Relaxed surfaces of CoB5Ta3 (Amm2)

Miller indices refer to the conventional cell with roughly a = 3.3 Å, b = 3.1 Å, c = 17.4 Å. A slab's termination, or an adsorbate's site, needn't be the most stable one. Unless it was free, the lattice is the bulk crystal's, which may come from another functional.

A (113) slab (50 B, 10 Co and 30 Ta atoms), relaxed in r2SCAN with the first 28 atoms held:
90
Lattice="4.5394 0 0 1.9597 18.5654 0 0 0 24.1221" pbc="T T F"
B 2.166 2.693 10.343
B 3.25 5.636 10.283
B 5.416 11.976 10.343
B 1.96 14.919 10.283
B 1.083 3.134 11.735
B 2.166 6.061 11.669
Co 3.25 9.254 11.708
B 4.333 12.416 11.735
B 5.416 15.344 11.669
Co 1.96 18.537 11.708
Ta 4.436 6.857 11.983
Ta 3.146 16.14 11.983
Ta 2.27 1.08 12.145
Ta 3.353 3.966 12.063
Ta 5.519 10.363 12.145
Ta 2.063 13.248 12.063
B 2.166 7.688 12.31
B 5.416 16.97 12.31
B 1.083 4.805 12.393
B 4.333 14.088 12.393
B 4.539 1.862 12.453
B 3.25 11.145 12.453
B 3.456 2.303 13.845
B 4.539 5.231 13.779
Co 1.083 8.423 13.818
B 2.166 11.586 13.845
B 3.25 14.513 13.779
Co 4.333 17.706 13.818
B 1.98 7.576 7.485
B 5.23 16.859 7.485
B 0.898 4.758 7.579
B 4.147 14.041 7.579
Co 4.356 1.501 7.73
Co 3.066 10.783 7.73
B 1.97 9.183 7.784
B 5.22 18.465 7.784
Ta 4.212 8.416 7.893
Ta 2.922 17.699 7.893
Ta 2.048 2.809 7.985
B 4.32 3.555 8.014
Ta 3.142 5.602 7.972
B 0.851 6.402 7.959
Ta 5.297 12.092 7.985
B 3.03 12.838 8.014
Ta 1.852 14.884 7.972
B 4.1 15.685 7.959
Co 2.214 0.809 9.338
Co 5.463 10.091 9.338
B 4.358 6.866 9.586
B 3.068 16.149 9.586
B 3.267 3.952 9.651
B 1.977 13.235 9.651
Ta 2.082 7.689 9.927
Ta 5.331 16.972 9.927
Ta 4.457 1.92 10.048
Ta 0.981 4.792 9.973
Ta 3.167 11.203 10.048
Ta 4.231 14.075 9.973
B 4.366 8.544 10.185
B 3.076 17.826 10.185
Ta 2.258 6.059 14.097
Ta 5.507 15.342 14.097
Ta 0.104 0.162 14.236
Ta 1.192 3.107 14.157
Ta 3.353 9.445 14.236
Ta 4.442 12.39 14.157
B 3.444 3.972 14.514
B 4.504 6.932 14.525
B 2.154 13.255 14.514
B 3.215 16.215 14.525
B 2.357 1.02 14.556
B 5.606 10.302 14.556
B 1.306 1.414 16.13
Ta 4.62 5.184 16.122
B 4.555 10.697 16.13
Ta 3.33 14.467 16.122
Ta 3.553 2.252 16.158
B 2.346 4.35 16.19
Co 3.458 7.495 16.187
Ta 1.181 8.49 16.184
Ta 2.263 11.534 16.158
B 5.596 13.632 16.19
Co 2.168 16.778 16.187
Ta 4.431 17.772 16.184
B 1.222 3.098 16.548
B 2.263 6.038 16.532
B 4.472 12.381 16.548
B 5.513 15.321 16.532
B 0.132 0.151 16.574
B 3.381 9.433 16.574

A (106) slab (50 B, 10 Co and 30 Ta atoms), relaxed in r2SCAN with the first 28 atoms held:
90
Lattice="3.1359 0 0 0 26.1956 0 0 0 24.5422" pbc="T T F"
Co 0 2.488 10.544
B 1.568 6.923 10.465
Co 1.568 15.585 10.544
B 0 20.021 10.465
B 0 11.171 10.599
B 1.568 24.269 10.599
B 1.568 5.771 11.779
B 0 18.868 11.779
B 0 9.987 11.95
B 1.568 23.084 11.95
B 0 1.148 12.072
B 1.568 14.245 12.072
Ta 0 7.593 12.19
Ta 1.568 20.691 12.19
Ta 1.568 11.815 12.354
Ta 0 24.913 12.354
Ta 1.568 2.936 12.522
Ta 0 16.034 12.522
B 1.568 9.391 12.629
B 0 22.488 12.629
Co 0 4.955 12.709
Co 1.568 18.053 12.709
B 1.568 0.541 12.764
B 0 13.639 12.764
B 1.568 8.238 13.943
B 0 21.336 13.943
B 0 12.454 14.114
B 1.568 25.552 14.114
B 0 5.04 7.72
B 1.568 18.138 7.72
B 1.568 0.931 7.759
B 1.568 9.217 7.785
B 0 14.029 7.759
B 0 22.315 7.785
Ta 0 2.595 8.082
B 1.568 4.41 8.13
Ta 1.568 6.81 8.133
B 0 8.582 8.147
Co 1.568 12.992 8.104
Ta 1.568 15.693 8.082
B 0 17.508 8.13
Ta 0 19.908 8.133
B 1.568 21.68 8.147
Co 0 26.09 8.104
Ta 0 10.894 8.259
Ta 1.568 23.992 8.259
B 1.568 3.337 9.683
B 0 16.435 9.683
B 0 7.493 9.783
B 1.568 20.591 9.783
B 1.568 11.768 9.861
B 0 24.865 9.861
Ta 0 5.115 10.097
Ta 1.568 18.212 10.097
Ta 1.568 0.497 10.183
Ta 1.568 9.312 10.228
Ta 0 13.595 10.183
Ta 0 22.41 10.228
B 0 3.578 14.26
B 1.568 16.676 14.26
Ta 0 10.03 14.418
Ta 1.568 23.128 14.418
Ta 0 1.186 14.503
Ta 1.568 14.284 14.503
Ta 1.568 5.331 14.608
Ta 0 18.429 14.608
Co 0 7.305 14.749
Co 1.568 20.403 14.749
B 1.568 11.832 14.81
B 0 24.93 14.81
B 1.568 2.971 14.937
B 0 16.069 14.937
B 1.568 10.698 16.224
B 0 23.795 16.224
Ta 1.568 8.069 16.418
Ta 0 12.586 16.428
Ta 0 21.167 16.418
Ta 1.568 25.684 16.428
B 1.568 1.858 16.566
Ta 0 3.676 16.588
B 0 6.123 16.578
B 0 14.955 16.566
Ta 1.568 16.774 16.588
B 1.568 19.221 16.578
B 0 1.199 16.92
B 1.568 14.296 16.92
B 1.568 5.472 16.988
B 0 18.57 16.988
Co 0 9.942 17.253
Co 1.568 23.04 17.253

A (001) slab (20 B, 4 Co and 12 Ta atoms, net moment 0.1 μB), relaxed in r2SCAN with the first 18 atoms held:
36
Lattice="4.5394 0 0 0.2067 4.5347 0 0 0 32.1745" pbc="T T F"
Ta 1.187 1.134 12.533
Ta 3.56 3.401 12.533
B 3.456 1.134 13.436
B 1.29 3.401 13.436
B 0 0 14.339
B 2.373 2.267 14.339
Ta 2.27 0 15.194
Ta 0.103 2.267 15.194
B 0 0 16.087
B 2.373 2.267 16.087
Co 3.456 1.134 17.324
Co 1.29 3.401 17.324
Ta 1.187 1.134 18.515
Ta 3.56 3.401 18.515
B 3.456 1.134 19.356
B 1.29 3.401 19.356
B 0 0 20.276
B 2.373 2.267 20.276
B 3.456 1.134 8.129
Co 2.215 2.432 8.587
Co 0.364 4.37 8.587
Ta 2.291 0.021 9.895
Ta 4.621 2.247 9.895
B 2.358 2.283 10.706
B 0.221 4.519 10.706
B 3.456 1.134 11.626
B 1.29 3.401 11.635
Ta 2.275 0.005 21.173
Ta 4.638 2.262 21.173
B 4.525 0.015 22.088
B 2.387 2.253 22.088
B 1.29 3.401 22.917
B 3.456 1.134 23.066
Ta 1.187 1.134 23.804
Ta 3.56 3.401 23.804
B 1.29 3.401 24.626

A (115) slab (60 B, 12 Co and 36 Ta atoms), relaxed in r2SCAN with the first 42 atoms held:
108
Lattice="4.5394 0 0 1.7531 20.6623 0 0 0 26.0527" pbc="T T F"
B 3.456 3.322 11.003
Ta 2.27 5.415 11.02
B 4.333 13.653 11.003
Ta 3.146 15.746 11.02
Co 1.083 7.817 11.241
Co 1.96 18.149 11.241
B 4.539 6.161 11.51
B 5.416 16.492 11.51
B 1.29 0.576 11.913
Ta 3.353 8.813 11.895
B 2.166 10.907 11.913
Ta 4.229 19.144 11.895
Ta 3.56 1.324 12.404
B 2.373 3.456 12.447
B 1.083 9.516 12.356
Ta 4.436 11.655 12.404
B 3.25 13.787 12.447
B 1.96 19.847 12.356
B 1.29 2.078 12.899
Ta 4.643 4.171 12.916
B 2.166 12.409 12.899
Ta 5.519 14.502 12.916
Co 3.456 6.573 13.137
Co 4.333 16.904 13.137
B 2.373 4.917 13.406
B 3.25 15.248 13.406
Ta 1.187 7.569 13.79
B 4.539 9.663 13.809
Ta 2.063 17.9 13.79
B 5.416 19.995 13.809
Ta 1.393 0.08 14.299
B 0.207 2.212 14.342
B 3.456 8.272 14.252
Ta 2.27 10.411 14.299
B 1.083 12.543 14.342
B 4.333 18.603 14.252
B 3.663 0.834 14.794
Ta 2.476 2.927 14.812
B 4.539 11.165 14.794
Ta 3.353 13.258 14.812
Co 1.29 5.329 15.032
Co 2.166 15.66 15.032
Co 5.31 9.98 7.649
Co 6.186 20.311 7.649
B 1.1 2.905 8.157
B 1.976 13.236 8.157
Ta 2.263 0.943 8.252
Ta 3.139 11.274 8.253
B 4.511 1.661 8.389
B 5.387 11.993 8.389
B 2.201 5.671 8.639
B 3.078 16.002 8.639
Ta 3.325 3.688 8.717
Ta 4.201 14.019 8.717
B 1.035 4.467 8.773
B 1.912 14.798 8.773
B 0.879 8.352 8.851
B 1.755 18.683 8.851
Ta 4.391 6.406 9.154
B 2.13 7.225 9.213
Co 3.312 8.865 9.242
Ta 5.267 16.738 9.154
B 3.006 17.556 9.213
Co 4.188 19.196 9.243
B 3.445 1.806 10.061
Ta 1.002 10.197 10.079
B 4.322 12.137 10.061
Ta 1.878 20.528 10.079
B 2.384 0.412 10.479
Ta 1.18 2.55 10.544
B 3.261 10.744 10.479
Ta 2.056 12.881 10.544
B 4.559 4.64 10.583
B 5.435 14.971 10.583
B 4.719 3.717 15.426
B 5.595 14.048 15.426
Ta 3.566 6.21 15.622
Ta 4.442 16.541 15.622
B 2.389 8.367 15.688
B 3.266 18.698 15.688
B 1.269 7.01 16.131
B 2.146 17.341 16.131
B 2.55 0.937 16.211
Ta 4.652 9.123 16.152
B 3.427 11.268 16.211
Ta 5.529 19.454 16.152
B 2.355 9.881 16.645
B 3.232 20.212 16.645
Ta 0.291 1.647 16.722
Ta 1.168 11.978 16.722
Co 3.671 3.925 17.163
Co 4.548 14.257 17.163
B 2.497 2.377 17.271
B 3.373 12.708 17.271
Ta 1.395 4.97 17.375
Ta 2.272 15.301 17.375
B 4.783 7.073 17.781
B 5.66 17.404 17.781
B 3.598 5.762 17.931
Ta 2.494 7.875 17.934
B 4.475 16.093 17.931
Ta 3.371 18.206 17.934
B 1.3 9.979 18.169
B 2.176 20.31 18.169
Ta 2.686 0.345 18.398
Ta 3.562 10.676 18.398
B 4.717 8.674 18.494
B 5.594 19.005 18.494

A (111) slab (50 B, 10 Co and 30 Ta atoms), relaxed in r2SCAN with the first 30 atoms held:
90
Lattice="4.5394 0 0 2.1664 17.4226 0 0 0 25.5952" pbc="T T F"
B 2.373 5.279 11.174
B 3.456 13.99 11.174
Ta 4.643 6.126 11.285
Ta 5.726 14.838 11.285
B 2.373 7.012 11.401
B 3.456 15.723 11.401
B 1.29 2.454 11.946
B 2.373 11.165 11.946
Ta 3.56 3.34 12.063
Ta 4.643 12.052 12.063
B 1.29 4.235 12.18
B 2.373 12.946 12.18
Co 1.29 8.091 12.686
Co 2.373 16.802 12.686
Ta 2.476 0.56 12.841
Ta 3.56 9.272 12.841
B 0.207 1.394 12.95
B 1.29 10.106 12.95
B 4.746 4.984 13.422
B 5.829 13.695 13.422
Ta 2.476 5.831 13.533
Ta 3.56 14.543 13.533
B 4.746 6.717 13.649
B 5.829 15.428 13.649
B 3.663 2.159 14.194
B 4.746 10.87 14.194
Ta 1.393 3.045 14.311
Ta 2.476 11.757 14.311
B 3.663 3.94 14.428
B 4.746 12.651 14.428
B 1.146 3.059 7.506
B 2.229 11.771 7.506
B 1.146 4.714 7.746
B 2.229 13.426 7.746
Ta 3.37 3.845 7.758
Ta 4.453 12.556 7.758
B 4.596 1.89 8.06
B 5.679 10.602 8.06
Ta 2.33 1.219 8.379
Ta 3.413 9.931 8.379
Co 1.205 8.612 8.48
Co 2.288 17.323 8.48
B 4.517 5.548 8.739
B 5.6 14.26 8.739
B 4.497 7.212 8.998
B 5.58 15.923 8.998
Ta 2.25 6.341 9.07
Ta 3.333 15.052 9.07
B 3.463 2.75 9.749
B 4.546 11.461 9.749
Ta 1.183 3.604 9.875
Ta 2.267 12.315 9.875
B 3.477 4.507 9.954
B 4.56 13.218 9.954
Co 3.465 8.358 10.304
Co 4.548 17.07 10.304
Ta 0.119 0.876 10.604
Ta 1.203 9.587 10.604
B 2.387 1.69 10.703
B 3.47 10.401 10.703
Co 3.654 7.819 14.844
Co 4.737 16.531 14.844
Ta 0.312 0.19 15.083
Ta 1.395 8.901 15.083
B 2.558 1.108 15.2
B 3.641 9.82 15.2
B 2.55 4.715 15.649
B 3.633 13.426 15.649
Ta 4.827 5.61 15.724
Ta 5.911 14.322 15.724
B 2.535 6.545 15.919
B 3.619 15.256 15.919
Ta 3.763 2.749 16.532
Ta 4.846 11.46 16.532
B 1.518 1.816 16.555
B 2.601 10.527 16.555
B 1.501 3.579 16.851
B 2.584 12.29 16.851
Ta 3.772 8.445 17.172
Ta 4.855 17.157 17.172
B 0.348 0.763 17.357
Co 1.501 7.491 17.437
B 1.431 9.474 17.357
Co 2.584 16.203 17.437
B 4.888 4.428 17.827
Ta 2.657 5.326 17.848
B 5.971 13.14 17.827
Ta 3.74 14.038 17.848
B 4.844 6.097 18.117
B 5.927 14.809 18.117
